Relaxed point defects in ZnAsInTe (Pmm2)

Each is one defect in a periodic cell, named by the atoms that it adds and removes. Nearby atoms may have rearranged, and its site needn't be the most stable one. Unless it was free, the lattice is the bulk crystal's, which may come from another functional.

One Zn vacancy (As16In16Te16Zn15), relaxed in r2SCAN+rVV10:
63
Lattice="0 0 -12.2343 8.6032 -8.5603 6.1172 -8.6032 -8.5603 -6.1172" pbc="T T T"
Te -6.457 -8.565 -13.836
Zn -0.001 -12.871 -12.198
Zn -4.315 -8.562 -12.211
Zn -0.001 -8.563 -12.234
Zn -4.3 -4.279 -12.208
Zn -0.001 -4.251 -12.188
As -0.003 -15.065 -11.128
As -0.003 -2.043 -11.14
As -4.32 -10.7 -11.017
As -0.002 -10.702 -11.021
As -4.32 -6.424 -11.019
As -0.002 -6.425 -11.021
In -2.099 -14.985 -9.597
In 2.095 -14.984 -9.599
In -2.091 -2.148 -9.6
In 2.086 -2.148 -9.601
In -2.164 -10.709 -9.549
In 2.16 -10.709 -9.549
In -6.454 -10.613 -9.496
In -6.453 -6.511 -9.497
In -2.164 -6.42 -9.549
In 2.159 -6.419 -9.549
Te -2.151 -12.856 -7.699
Te 2.146 -12.856 -7.7
Te -2.173 -8.564 -7.697
Te 2.169 -8.564 -7.697
Te -2.151 -4.273 -7.698
Te 2.148 -4.273 -7.698
Te -6.651 -8.561 -7.586
Zn -4.401 -8.564 -6.169
Zn 4.398 -8.565 -6.169
Zn -0.002 -12.862 -6.081
Zn -0.001 -8.562 -6.099
Zn -4.306 -4.284 -6.089
Zn -0.003 -4.265 -6.081
Zn 4.305 -4.284 -6.09
Zn -0.001 0 -6.092
As -0.002 -14.992 -4.881
As -4.324 -10.688 -4.924
As -0.003 -10.704 -4.916
As 4.319 -10.688 -4.923
As -4.319 -6.438 -4.925
As -0.002 -6.421 -4.914
As 4.317 -6.438 -4.926
As -0.002 -2.132 -4.883
In -2.171 -10.711 -3.454
In 2.166 -10.712 -3.454
In -2.169 -6.413 -3.451
In 2.166 -6.411 -3.453
Te -2.152 -12.844 -1.591
Te 2.15 -12.844 -1.59
Te -2.159 -8.563 -1.593
Te 2.155 -8.562 -1.594
Te 6.453 -8.566 -1.601
Te -2.151 -4.279 -1.589
Te 2.147 -4.279 -1.589
Zn 4.31 -8.562 0.022
Zn 4.295 -4.28 0.027
As 4.316 -10.7 1.217
As 4.314 -6.424 1.215
In 6.451 -10.613 2.738
In 6.447 -6.512 2.736
Te 6.648 -8.56 4.648
